Relaxed crystal structures

Rb2K4Co2O5 (P42/mnm), relaxed in r2SCAN+rVV10:
{"group": "P4_2/mnm", "cell": {"a": 6.639, "c": 11.602}, "sites": [["Rb", "4f", 0.3117, 0.3117, 0], ["K", "4d", 0, 0.5, 0.25], ["K", "4e", 0, 0, 0.2214], ["Co", "4g", 0.2053, 0.7947, 0], ["O", "2a", 0, 0, 0], ["O", "8j", 0.2205, 0.2205, 0.3578]]}

K6Co2O5 (P42/mnm), relaxed in r2SCAN+rVV10:
{"group": "P4_2/mnm", "cell": {"a": 6.491, "c": 11.799}, "sites": [["K", "4f", 0.3158, 0.3158, 0], ["K", "4d", 0, 0.5, 0.25], ["K", "4e", 0, 0, 0.2181], ["Co", "4g", 0.2089, 0.7911, 0], ["O", "2a", 0, 0, 0], ["O", "8j", 0.2129, 0.2129, 0.361]]}

Rb2K4Zn2O5 (P42/mnm), relaxed in r2SCAN+rVV10:
{"group": "P4_2/mnm", "cell": {"a": 6.641, "c": 11.836}, "sites": [["Rb", "4f", 0.3221, 0.3221, 0], ["K", "4d", 0, 0.5, 0.25], ["K", "4e", 0, 0, 0.2189], ["Zn", "4g", 0.2027, 0.7973, 0], ["O", "2a", 0, 0, 0], ["O", "8j", 0.2091, 0.2091, 0.3594]]}

Cs2Na4Zn2O5 (P42/mnm), relaxed in r2SCAN+rVV10:
{"group": "P4_2/mnm", "cell": {"a": 6.565, "c": 10.13}, "sites": [["Cs", "4f", 0.3062, 0.3062, 0], ["Na", "4d", 0, 0.5, 0.25], ["Na", "4e", 0, 0, 0.2232], ["Zn", "4g", 0.2059, 0.7941, 0], ["O", "2a", 0, 0, 0], ["O", "8j", 0.2222, 0.2222, 0.3294]]}

K2Na4Zn2O5 (P42/mnm), relaxed in r2SCAN+rVV10:
{"group": "P4_2/mnm", "cell": {"a": 6.26, "c": 10.46}, "sites": [["K", "4f", 0.3143, 0.3143, 0], ["Na", "4d", 0, 0.5, 0.25], ["Na", "4e", 0, 0, 0.2177], ["Zn", "4g", 0.2126, 0.7874, 0], ["O", "2a", 0, 0, 0], ["O", "8j", 0.2085, 0.2085, 0.3373]]}

Cs2K4Zn2O5 (P42/mnm), no spin, relaxed in r2SCAN+rVV10:
{"group": "P4_2/mnm", "cell": {"a": 6.798, "c": 11.649}, "sites": [["Cs", "4f", 0.3145, 0.3145, 0], ["K", "4d", 0, 0.5, 0.25], ["K", "4e", 0, 0, 0.2219], ["Zn", "4g", 0.1995, 0.8005, 0], ["O", "2a", 0, 0, 0], ["O", "8j", 0.2171, 0.2171, 0.3559]]}

Rb2Na4Zn2O5 (P42/mnm), no spin, relaxed in r2SCAN+rVV10:
{"group": "P4_2/mnm", "cell": {"a": 6.406, "c": 10.251}, "sites": [["Rb", "4f", 0.3104, 0.3104, 0], ["Na", "4d", 0, 0.5, 0.25], ["Na", "4e", 0, 0, 0.2207], ["Zn", "4g", 0.209, 0.791, 0], ["O", "2a", 0, 0, 0], ["O", "8j", 0.2153, 0.2153, 0.3328]]}

Rb2Na4Ni2O5 (Pnnm), relaxed in r2SCAN+rVV10:
{"group": "Pnnm", "cell": {"a": 6.294, "b": 6.406, "c": 10.066}, "sites": [["Rb", "4g", 0.2849, 0.327, 0], ["Na", "4e", 0, 0, 0.2243], ["Na", "4f", 0, 0.5, 0.2601], ["Ni", "4g", 0.2239, 0.8116, 0], ["O", "2a", 0, 0, 0], ["O", "8h", 0.2296, 0.2173, 0.3337]]}

K2Na4Co2O5 (P42/mnm), relaxed in r2SCAN+rVV10:
{"group": "P4_2/mnm", "cell": {"a": 6.266, "c": 10.106}, "sites": [["K", "4f", 0.3006, 0.3006, 0], ["Na", "4d", 0, 0.5, 0.25], ["Na", "4e", 0, 0, 0.2221], ["Co", "4g", 0.2149, 0.7851, 0], ["O", "2a", 0, 0, 0], ["O", "8j", 0.2211, 0.2211, 0.3329]]}

Cs2K4Co2O5 (P42/mnm), relaxed in r2SCAN+rVV10:
{"group": "P4_2/mnm", "cell": {"a": 6.82, "c": 11.34}, "sites": [["Cs", "4f", 0.306, 0.306, 0], ["K", "4d", 0, 0.5, 0.25], ["K", "4e", 0, 0, 0.2259], ["Co", "4g", 0.2016, 0.7984, 0], ["O", "2a", 0, 0, 0], ["O", "8j", 0.2296, 0.2296, 0.3533]]}

Rb2Na4Co2O5 (P42/mnm), relaxed in r2SCAN+rVV10:
{"group": "P4_2/mnm", "cell": {"a": 6.412, "c": 9.932}, "sites": [["Rb", "4f", 0.3022, 0.3022, 0], ["Na", "4d", 0, 0.5, 0.25], ["Na", "4e", 0, 0, 0.2251], ["Co", "4g", 0.2105, 0.7895, 0], ["O", "2a", 0, 0, 0], ["O", "8j", 0.2263, 0.2263, 0.3295]]}

Cs2Na4Co2O5 (P42/mnm), relaxed in r2SCAN+rVV10:
{"group": "P4_2/mnm", "cell": {"a": 6.562, "c": 9.9}, "sites": [["Cs", "4f", 0.3015, 0.3015, 0], ["Na", "4d", 0, 0.5, 0.25], ["Na", "4e", 0, 0, 0.2264], ["Co", "4g", 0.2072, 0.7928, 0], ["O", "2a", 0, 0, 0], ["O", "8j", 0.232, 0.232, 0.3279]]}

Fr2K4Co2O5 (P42/mnm), relaxed in r2SCAN+rVV10:
{"group": "P4_2/mnm", "cell": {"a": 6.912, "c": 11.239}, "sites": [["Fr", "4f", 0.3027, 0.3027, 0], ["K", "4d", 0, 0.5, 0.25], ["K", "4e", 0, 0, 0.2276], ["Co", "4g", 0.2004, 0.7996, 0], ["O", "2a", 0, 0, 0], ["O", "8j", 0.2339, 0.2339, 0.3512]]}
